Relaxed surfaces of Nb (Pnma)

Miller indices refer to the conventional cell with roughly a = 16.4 Å, b = 4.8 Å, c = 2.8 Å. A slab's termination, or an adsorbate's site, needn't be the most stable one. Unless it was free, the lattice is the bulk crystal's, which may come from another functional.

A (610) slab (Nb60), relaxed in r2SCAN:
60
Lattice="2.7744 0 0 0 32.9975 0 0 0 24.3113" pbc="T T F"
Nb 0.781 0.582 7.521
Nb 1.782 3.26 7.475
Nb 1.454 6.204 7.495
Nb 0.479 8.951 7.483
Nb 2.327 11.665 7.533
Nb 0.607 17.081 7.521
Nb 2.379 19.758 7.475
Nb 2.707 22.703 7.495
Nb 0.908 25.449 7.483
Nb 1.835 28.164 7.533
Nb 1.453 14.395 7.559
Nb 2.709 30.894 7.559
Nb 0.691 4.742 9.674
Nb 2.274 7.535 9.726
Nb 0.697 21.24 9.674
Nb 1.887 24.034 9.726
Nb 2.667 1.965 9.785
Nb 1.428 10.297 9.773
Nb 0.516 13.015 9.83
Nb 2.377 15.741 9.848
Nb 1.495 18.463 9.785
Nb 2.733 26.795 9.773
Nb 0.871 29.514 9.83
Nb 1.785 32.24 9.848
Nb 1.882 3.367 12.119
Nb 0.045 6.103 12.12
Nb 0.84 8.872 12.123
Nb 2.28 19.865 12.119
Nb 1.343 22.602 12.12
Nb 0.547 25.37 12.123
Nb 0.892 0.626 12.192
Nb 2.227 11.62 12.188
Nb 1.432 14.389 12.192
Nb 0.495 17.125 12.192
Nb 1.935 28.119 12.188
Nb 2.73 30.887 12.192
Nb 0.107 2.028 14.527
Nb 0.99 4.75 14.463
Nb 1.903 7.476 14.481
Nb 0.041 10.195 14.538
Nb 1.28 18.527 14.527
Nb 0.397 21.249 14.463
Nb 2.258 23.975 14.481
Nb 1.346 26.694 14.538
Nb 0.887 12.957 14.585
Nb 2.078 15.75 14.637
Nb 0.5 29.455 14.585
Nb 2.084 32.249 14.637
Nb 0.992 0.733 16.836
Nb 1.994 3.411 16.791
Nb 0.066 6.097 16.752
Nb 0.939 8.826 16.778
Nb 1.866 11.541 16.828
Nb 0.067 14.287 16.816
Nb 0.395 17.232 16.836
Nb 2.168 19.91 16.791
Nb 1.321 22.595 16.752
Nb 0.448 25.325 16.778
Nb 2.295 28.04 16.828
Nb 1.32 30.786 16.816

A (311) slab (Nb60), relaxed in r2SCAN:
60
Lattice="5.5213 0 0 -1.3391 17.8959 0 0 0 25.4596" pbc="T T F"
Nb 1.351 14.738 7.691
Nb 0.653 11.445 7.896
Nb 4.28 15.881 8.046
Nb 1.851 17.311 8.152
Nb 0.661 0.792 8.339
Nb -0.322 8.272 8.25
Nb 3.671 2.139 8.535
Nb 2.982 12.492 8.529
Nb 1.118 3.433 8.658
Nb 4.214 4.924 8.767
Nb 2.169 9.331 8.938
Nb 1.265 6.243 9.321
Nb 0.052 13.559 9.585
Nb -0.736 10.426 9.833
Nb 2.842 14.83 10.106
Nb 3.83 7.282 10.253
Nb 0.382 16.318 10.276
Nb 3.403 17.707 10.47
Nb 2.211 1.188 10.672
Nb 1.779 11.51 10.722
Nb 5.221 2.578 10.841
Nb 2.733 4.068 10.86
Nb 0.829 8.383 11.136
Nb -0.053 5.293 11.494
Nb 4.223 12.559 11.816
Nb 3.372 9.472 12.065
Nb 1.441 13.819 12.328
Nb 2.409 6.386 12.504
Nb -1.012 15.293 12.457
Nb 1.989 16.703 12.635
Nb 0.799 0.229 12.825
Nb 3.8 1.638 13.003
Nb 0.379 10.545 12.956
Nb 1.347 3.113 13.131
Nb 4.937 7.459 13.394
Nb 4.086 4.372 13.644
Nb 2.841 11.638 13.965
Nb 1.959 8.548 14.324
Nb 0.055 12.864 14.599
Nb 3.088 14.353 14.619
Nb 1.009 5.421 14.737
Nb 0.578 15.744 14.788
Nb 3.567 17.121 14.989
Nb 2.406 0.614 15.184
Nb 4.48 9.649 15.207
Nb -0.054 2.101 15.354
Nb 3.524 6.505 15.627
Nb 2.737 3.373 15.875
Nb 1.524 10.688 16.139
Nb 0.62 7.601 16.522
Nb 4.095 12.007 16.692
Nb 1.67 13.498 16.801
Nb -0.194 4.439 16.931
Nb -0.883 14.792 16.925
Nb 2.127 16.139 17.121
Nb 3.11 8.659 17.209
Nb -0.402 17.516 17.307
Nb 4.03 1.051 17.413
Nb 2.136 5.486 17.564
Nb 1.437 2.193 17.769

A (010) slab (Nb36), relaxed in r2SCAN:
36
Lattice="2.7744 0 0 0 16.3853 0 0 0 26.7141" pbc="T T F"
Nb 2.261 0.645 7.49
Nb 0.48 3.371 7.473
Nb 2.715 6.177 7.506
Nb 1.901 8.837 7.49
Nb 0.907 11.563 7.473
Nb 1.446 14.369 7.506
Nb 1.864 4.783 9.744
Nb 2.297 12.975 9.744
Nb 1.321 2.007 9.77
Nb 0.909 7.522 9.803
Nb 0.066 10.199 9.77
Nb 0.478 15.715 9.803
Nb 0.562 3.424 12.142
Nb 0.825 11.617 12.142
Nb 2.283 0.68 12.167
Nb 2.759 6.172 12.169
Nb 1.879 8.873 12.167
Nb 1.402 14.365 12.169
Nb 1.372 2.021 14.545
Nb 0.896 7.513 14.547
Nb 0.015 10.213 14.545
Nb 0.492 15.705 14.547
Nb 1.949 4.768 14.572
Nb 2.212 12.961 14.572
Nb 2.296 0.67 16.911
Nb 2.708 6.186 16.944
Nb 1.865 8.863 16.911
Nb 1.453 14.379 16.944
Nb 0.477 3.41 16.97
Nb 0.91 11.603 16.97
Nb 1.328 2.016 19.208
Nb 1.867 4.822 19.241
Nb 0.873 7.548 19.224
Nb 0.059 10.209 19.208
Nb 2.295 13.015 19.241
Nb 0.514 15.741 19.224

A (011) slab (Nb60), relaxed in r2SCAN:
60
Lattice="5.5213 0 0 0 16.3853 0 0 0 26.505" pbc="T T F"
Nb 2.731 3.371 7.618
Nb 5.491 4.821 7.618
Nb 5.238 2.163 8.021
Nb 2.478 6.03 8.021
Nb 2.25 0.776 8.363
Nb 5.011 7.417 8.363
Nb 2.022 8.77 8.679
Nb 4.782 15.808 8.679
Nb 4.487 10.06 8.976
Nb 1.726 14.518 8.976
Nb 1.34 11.606 9.497
Nb 4.101 12.972 9.497
Nb 1.316 3.424 9.922
Nb 4.077 4.769 9.922
Nb 3.793 2.02 10.363
Nb 1.033 6.172 10.363
Nb 0.791 0.683 10.689
Nb 3.552 7.509 10.689
Nb 0.569 8.851 10.995
Nb 3.33 15.727 10.995
Nb 3.076 10.2 11.313
Nb 0.315 14.378 11.313
Nb 0.013 11.596 11.772
Nb 2.773 12.981 11.772
Nb 5.382 3.42 12.332
Nb 2.621 4.773 12.332
Nb 2.355 2.013 12.76
Nb 5.116 6.179 12.76
Nb 4.908 0.672 13.088
Nb 2.148 7.52 13.088
Nb 4.713 8.865 13.417
Nb 1.952 15.713 13.417
Nb 1.744 10.206 13.745
Nb 4.505 14.372 13.745
Nb 4.239 11.612 14.173
Nb 1.479 12.966 14.173
Nb 4.087 3.404 14.733
Nb 1.326 4.789 14.733
Nb 1.024 2.007 15.192
Nb 3.784 6.186 15.192
Nb 3.531 0.658 15.51
Nb 0.77 7.534 15.51
Nb 3.308 8.876 15.816
Nb 0.548 15.702 15.816
Nb 0.307 10.213 16.142
Nb 3.067 14.365 16.142
Nb 2.783 11.616 16.583
Nb 0.023 12.962 16.583
Nb 2.759 3.413 17.008
Nb 5.52 4.78 17.008
Nb 5.134 1.867 17.529
Nb 2.373 6.326 17.529
Nb 2.078 0.577 17.826
Nb 4.839 7.615 17.826
Nb 1.849 8.969 18.141
Nb 4.61 15.609 18.141
Nb 4.383 10.356 18.484
Nb 1.622 14.222 18.484
Nb 1.369 11.564 18.887
Nb 4.13 13.014 18.887

A (211) slab (Nb60), relaxed in r2SCAN:
60
Lattice="5.5213 0 0 -2.7331 17.0732 0 0 0 26.2265" pbc="T T F"
Nb -0.268 7.742 7.639
Nb 2.216 8.865 8.254
Nb -0.008 13.417 8.433
Nb 4.195 4.478 8.518
Nb 0.661 0.362 8.593
Nb 3.649 1.722 8.619
Nb 1.071 3.036 8.58
Nb 0.461 16.018 8.575
Nb 2.946 14.622 8.652
Nb 1.274 5.931 8.861
Nb -0.689 10.065 8.86
Nb 1.746 11.24 9.537
Nb 3.827 7.051 9.701
Nb 0.828 8.257 10.459
Nb -1.293 12.486 10.458
Nb 2.699 3.914 10.685
Nb 1.484 13.817 10.788
Nb -0.986 15.323 10.804
Nb 2.009 16.725 10.818
Nb 2.194 1.043 10.853
Nb -0.325 2.445 10.852
Nb -0.071 5.205 11.149
Nb 3.369 9.474 11.152
Nb 0.401 10.649 11.88
Nb 2.397 6.408 12.054
Nb -0.595 7.594 12.769
Nb 2.861 11.844 12.791
Nb 0.797 0.375 13.121
Nb 3.787 1.773 13.129
Nb 1.32 3.278 13.058
Nb 3.128 14.626 13.097
Nb 0.598 16.024 13.105
Nb 0.074 13.121 13.169
Nb 4.054 4.555 13.436
Nb 1.989 8.805 13.457
Nb -1.003 9.991 14.172
Nb 0.993 5.75 14.346
Nb 3.547 6.925 15.075
Nb 1.465 11.194 15.078
Nb 2.38 1.077 15.423
Nb -0.09 2.582 15.438
Nb 1.719 13.954 15.375
Nb -0.8 15.357 15.373
Nb 2.173 16.747 15.409
Nb -1.305 12.485 15.542
Nb 2.688 3.913 15.769
Nb 0.566 8.142 15.767
Nb 3.088 9.348 16.526
Nb -0.352 5.159 16.689
Nb 2.083 6.334 17.367
Nb 0.12 10.469 17.365
Nb 3.969 1.777 17.574
Nb 0.324 13.363 17.647
Nb -2.255 14.677 17.607
Nb 0.733 16.037 17.633
Nb 0.933 0.381 17.652
Nb 2.721 11.921 17.709
Nb 1.402 2.982 17.794
Nb -0.822 7.534 17.972
Nb 1.662 8.657 18.588

A (711) slab (Nb84), relaxed in r2SCAN:
84
Lattice="5.5213 0 0 -1.2841 23.4608 0 0 0 28.2268" pbc="T T F"
Nb -0.906 23.171 7.724
Nb 3.36 0.887 8.321
Nb 0.257 20.384 8.394
Nb 2.056 17.848 8.518
Nb 0.767 2.022 8.871
Nb 3.402 15.723 8.898
Nb 3.163 21.321 8.999
Nb -0.444 13.231 9.504
Nb 3.776 3.238 9.559
Nb 4.459 18.469 9.742
Nb 0.562 22.567 9.837
Nb 1.104 10.805 9.883
Nb 0.515 16.156 10.054
Nb 1.232 4.419 10.175
Nb 2.523 8.388 10.268
Nb 4.816 0.306 10.517
Nb 2.084 13.806 10.524
Nb 1.648 19.431 10.613
Nb 4.118 5.679 10.768
Nb 3.638 11.374 10.995
Nb 2.274 1.525 11.216
Nb -0.359 9.027 11.355
Nb 2.986 16.834 11.364
Nb -0.909 20.758 11.366
Nb 4.593 14.451 11.736
Nb 1.256 6.717 11.795
Nb 5.253 2.753 11.878
Nb 2.071 21.984 12.148
Nb 0.652 12.067 12.185
Nb 0.185 17.722 12.402
Nb 2.72 4.068 12.488
Nb 2.196 9.686 12.631
Nb -0.511 23.221 12.876
Nb 3.765 7.357 12.993
Nb 1.543 15.064 13.077
Nb 3.212 19.075 13.077
Nb 3.169 12.704 13.44
Nb 3.775 0.983 13.536
Nb -0.077 5.04 13.452
Nb 0.654 20.278 13.738
Nb 4.778 10.347 13.903
Nb 4.276 15.962 14.043
Nb 1.301 2.348 14.183
Nb 0.799 7.964 14.323
Nb 3.639 21.493 14.489
Nb 1.801 17.328 14.69
Nb 2.407 5.607 14.786
Nb 0.132 13.271 14.774
Nb 1.08 22.697 15.15
Nb 4.034 3.246 15.15
Nb 1.811 10.953 15.234
Nb -0.719 18.551 15.351
Nb 3.38 8.625 15.596
Nb 2.856 14.243 15.739
Nb 5.391 0.589 15.825
Nb 4.924 6.244 16.041
Nb 2.221 19.787 16.078
Nb 0.323 15.558 16.349
Nb 4.32 11.593 16.432
Nb 0.983 3.86 16.491
Nb 2.59 1.477 16.863
Nb 0.414 9.284 16.872
Nb -0.32 21.013 16.861
Nb 3.303 16.786 17.011
Nb 1.938 6.937 17.232
Nb 1.458 12.632 17.458
Nb 2.644 22.341 17.614
Nb 3.493 4.504 17.702
Nb 0.761 18.005 17.71
Nb 3.054 9.923 17.959
Nb 4.345 13.892 18.052
Nb 5.062 2.154 18.173
Nb 4.472 7.505 18.344
Nb 3.73 19.204 18.39
Nb -0.167 23.303 18.485
Nb 0.499 5.079 18.722
Nb 1.8 15.072 18.668
Nb 1.13 20.45 19.228
Nb 2.175 2.587 19.329
Nb -0.712 16.288 19.356
Nb 3.52 0.463 19.708
Nb 4.036 21.388 19.833
Nb 2.216 17.423 19.906
Nb -0.323 18.6 20.503

A (301) slab (Nb60), relaxed in r2SCAN:
60
Lattice="4.7736 0 0 0 18.378 0 0 0 26.8041" pbc="T T F"
Nb 3.58 16.28 7.599
Nb 3.58 0.968 7.857
Nb 1.193 14.553 8.148
Nb 3.58 3.436 8.154
Nb 3.58 12.823 8.164
Nb 1.193 11.272 8.387
Nb 3.58 9.599 8.641
Nb 1.193 17.277 8.763
Nb 1.193 7.889 8.862
Nb 3.58 6.302 9.083
Nb 1.193 1.702 9.19
Nb 1.193 4.526 9.536
Nb 3.58 15.08 9.845
Nb 3.58 18.025 10.163
Nb 1.193 13.215 10.438
Nb 3.58 11.596 10.528
Nb 3.58 2.444 10.62
Nb 1.193 9.973 10.742
Nb 3.58 8.319 11.011
Nb 1.193 15.956 11.232
Nb 1.193 6.712 11.299
Nb 3.58 5.115 11.484
Nb 1.193 0.372 11.677
Nb 1.193 3.299 12.015
Nb 3.58 13.827 12.329
Nb 3.58 16.705 12.683
Nb 1.193 11.975 12.899
Nb 3.58 10.358 12.994
Nb 3.58 1.144 13.075
Nb 1.193 8.753 13.245
Nb 3.58 7.112 13.559
Nb 1.193 14.721 13.729
Nb 1.193 5.507 13.81
Nb 3.58 3.89 13.905
Nb 1.193 17.538 14.121
Nb 1.193 2.039 14.476
Nb 3.58 12.567 14.789
Nb 3.58 15.493 15.127
Nb 1.193 10.751 15.32
Nb 3.58 9.153 15.505
Nb 3.58 18.288 15.572
Nb 1.193 7.546 15.793
Nb 3.58 5.892 16.062
Nb 1.193 13.422 16.184
Nb 1.193 4.269 16.276
Nb 3.58 2.65 16.366
Nb 1.193 16.218 16.641
Nb 1.193 0.786 16.959
Nb 3.58 11.339 17.268
Nb 3.58 14.163 17.614
Nb 1.193 9.563 17.722
Nb 3.58 7.976 17.942
Nb 3.58 16.966 18.041
Nb 1.193 6.266 18.163
Nb 3.58 4.593 18.417
Nb 1.193 3.042 18.64
Nb 3.58 1.312 18.656
Nb 1.193 12.429 18.65
Nb 1.193 14.897 18.947
Nb 1.193 17.963 19.205

A (321) slab (Nb72), relaxed in r2SCAN:
72
Lattice="7.3196 0 0 -1.0101 17.261 0 0 0 24.8468" pbc="T T F"
Nb 0.201 14.89 7.68
Nb 1.873 0.365 7.83
Nb 2.559 2.957 8.086
Nb 5.682 11.669 8.119
Nb 2.535 13.423 8.051
Nb 1.249 10.267 8.272
Nb 3.033 16.002 8.332
Nb 4.228 8.782 8.411
Nb -0.162 7.262 8.529
Nb 4.754 1.415 8.629
Nb 2.853 5.808 8.584
Nb 5.367 4.129 8.835
Nb 5.195 14.183 9.103
Nb 5.967 17.018 9.33
Nb 0.284 2.441 9.634
Nb 3.512 11.156 9.587
Nb 0.447 12.639 9.592
Nb 6.455 9.641 9.788
Nb 2.074 8.166 9.911
Nb 0.697 5.203 10.063
Nb 5.01 6.665 10.055
Nb 0.889 15.407 10.115
Nb 2.577 0.832 10.404
Nb 3.337 3.596 10.553
Nb 3.04 13.676 10.842
Nb 3.867 16.47 11.055
Nb 5.525 1.913 11.343
Nb 1.387 10.531 11.302
Nb 5.608 12.022 11.267
Nb 4.312 9.092 11.465
Nb -0.078 7.592 11.598
Nb 2.854 6.15 11.743
Nb 5.94 4.632 11.779
Nb 6.064 14.782 11.814
Nb 0.418 0.282 12.111
Nb 1.217 3.113 12.294
Nb 0.886 13.011 12.553
Nb 1.685 15.841 12.735
Nb 3.359 1.341 13.033
Nb 6.568 9.973 13.104
Nb 3.482 11.491 13.068
Nb 2.182 8.531 13.249
Nb 5.111 7.031 13.382
Nb 0.716 5.592 13.545
Nb 3.898 14.21 13.503
Nb 3.814 4.101 13.58
Nb 4.545 16.914 13.792
Nb 6.383 2.447 14.005
Nb 6.085 12.527 14.294
Nb -0.474 15.291 14.443
Nb 1.214 0.716 14.732
Nb 4.412 9.458 14.792
Nb 1.406 10.92 14.784
Nb 0.029 7.957 14.935
Nb 2.967 6.482 15.058
Nb 1.819 13.682 15.213
Nb 1.656 3.484 15.255
Nb 5.911 4.967 15.26
Nb 2.446 16.366 15.517
Nb 4.227 1.941 15.744
Nb 4.056 11.994 16.012
Nb 4.669 14.708 16.218
Nb 2.265 8.861 16.317
Nb 6.57 10.315 16.263
Nb 5.195 7.341 16.436
Nb 6.39 0.121 16.515
Nb 0.855 5.857 16.575
Nb 3.74 4.454 16.727
Nb 6.888 2.7 16.796
Nb -0.456 13.166 16.76
Nb 0.23 15.758 17.017
Nb 1.902 1.233 17.167

A (401) slab (Nb60), relaxed in r2SCAN:
60
Lattice="4.7736 0 0 0 19.7897 0 0 0 26.2809" pbc="T T F"
Nb 1.193 18.909 7.695
Nb 1.193 1.728 8.219
Nb 3.58 16.636 8.349
Nb 1.193 11.448 8.51
Nb 3.58 13.043 8.494
Nb 3.58 9.772 8.609
Nb 1.193 14.69 8.613
Nb 3.58 6.363 8.731
Nb 1.193 7.99 8.657
Nb 1.193 4.6 8.986
Nb 3.58 19.537 8.966
Nb 3.58 2.433 9.637
Nb 1.193 17.347 9.722
Nb 3.58 15.079 10.431
Nb 1.193 0.3 10.48
Nb 1.193 9.885 10.711
Nb 3.58 11.539 10.694
Nb 3.58 8.201 10.802
Nb 1.193 13.167 10.765
Nb 3.58 4.946 10.937
Nb 1.193 6.542 10.912
Nb 1.193 3.1 11.155
Nb 3.58 17.921 11.266
Nb 3.58 0.918 11.995
Nb 1.193 15.753 12.005
Nb 3.58 13.514 12.772
Nb 1.193 18.546 12.788
Nb 3.58 10.019 12.986
Nb 1.193 8.388 13.06
Nb 1.193 11.624 13.052
Nb 3.58 3.499 13.229
Nb 3.58 6.734 13.22
Nb 1.193 5.103 13.295
Nb 1.193 1.608 13.509
Nb 3.58 16.366 13.493
Nb 1.193 14.204 14.286
Nb 3.58 19.159 14.276
Nb 1.193 16.991 15.015
Nb 3.58 12.022 15.126
Nb 1.193 10.176 15.344
Nb 3.58 8.58 15.369
Nb 3.58 1.956 15.516
Nb 1.193 6.922 15.479
Nb 1.193 3.584 15.587
Nb 3.58 5.237 15.57
Nb 1.193 0.043 15.849
Nb 3.58 14.823 15.801
Nb 1.193 12.689 16.644
Nb 3.58 17.566 16.559
Nb 3.58 10.523 17.295
Nb 1.193 15.375 17.315
Nb 1.193 8.759 17.55
Nb 3.58 7.132 17.624
Nb 3.58 0.432 17.668
Nb 1.193 5.35 17.672
Nb 1.193 2.08 17.787
Nb 3.58 3.675 17.771
Nb 1.193 18.276 17.932
Nb 3.58 13.394 18.062
Nb 3.58 16.003 18.586

A (100) slab (Nb12), relaxed in r2SCAN with the first 4 atoms held:
12
Lattice="2.7744 0 0 0 4.7736 0 0 0 29.7735" pbc="T T F"
Nb 1.926 1.193 12.821
Nb 0.538 3.58 14.191
Nb 1.358 1.193 15.583
Nb 2.295 3.58 16.926
Nb 0.201 1.193 7.592
Nb 1.919 3.58 8.74
Nb 1.014 1.193 10.102
Nb 0.065 3.58 11.45
Nb 0.513 1.193 18.262
Nb 1.475 3.58 19.638
Nb 2.374 1.193 21.009
Nb 0.666 3.58 22.152

A (611) slab (Nb72), relaxed in r2SCAN:
72
Lattice="5.5213 0 0 -2.6781 21.8085 0 0 0 25.5181" pbc="T T F"
Nb -0.09 15.176 7.602
Nb 3.066 2.497 7.957
Nb 2.463 7.882 7.976
Nb 1.222 12.956 8.069
Nb 0.839 18.363 8.115
Nb 0.558 3.678 8.397
Nb -0.174 9.003 8.391
Nb 2.322 15.978 8.536
Nb 1.442 21.541 8.739
Nb 3.492 4.947 8.876
Nb 2.735 10.322 8.854
Nb 3.145 19.16 8.993
Nb -1.643 13.689 9.148
Nb 1.559 0.802 9.359
Nb 0.944 6.217 9.492
Nb -0.618 16.789 9.659
Nb -0.057 11.381 9.798
Nb 4.563 2.113 10.096
Nb 3.888 7.463 10.154
Nb 0.174 19.879 10.284
Nb 0.892 14.437 10.368
Nb 2.037 3.387 10.697
Nb 1.359 8.794 10.668
Nb 1.879 17.578 10.85
Nb 2.457 12.136 10.96
Nb 2.933 20.922 11.151
Nb -0.482 4.619 11.317
Nb 3.442 15.243 11.542
Nb 4.11 9.849 11.566
Nb 3.135 0.458 11.797
Nb 2.506 5.849 11.932
Nb -1.206 18.314 12.104
Nb -0.542 12.893 12.197
Nb 0.613 1.732 12.416
Nb -0.014 7.215 12.505
Nb 0.421 15.99 12.681
Nb 1.083 10.567 12.837
Nb 1.518 19.342 13.013
Nb 3.569 3.017 13.102
Nb 2.046 13.664 13.321
Nb 2.71 8.243 13.414
Nb -1.002 20.709 13.586
Nb 1.048 4.291 13.721
Nb 3.583 11.314 13.976
Nb 2.915 16.709 13.952
Nb 4.665 0.13 14.201
Nb 4.093 5.635 14.367
Nb -0.953 14.422 14.558
Nb -0.375 8.979 14.668
Nb 2.145 1.362 14.821
Nb 0.145 17.763 14.85
Nb 0.612 12.12 15.15
Nb 1.33 6.679 15.235
Nb 5.141 2.636 15.423
Nb 3.138 19.094 15.364
Nb 1.561 15.176 15.72
Nb 2.123 9.768 15.859
Nb 0.56 20.341 16.026
Nb 2.623 3.947 16.159
Nb 3.147 12.868 16.371
Nb 3.88 7.397 16.525
Nb -1.988 21.61 16.642
Nb -1.231 16.236 16.664
Nb 0.063 5.016 16.779
Nb -0.818 10.58 16.982
Nb 3.624 1.071 17.121
Nb 1.678 17.554 17.127
Nb 0.665 8.195 17.403
Nb 0.282 13.601 17.449
Nb -0.959 18.675 17.542
Nb 1.116 2.252 17.561
Nb 1.594 11.381 17.917
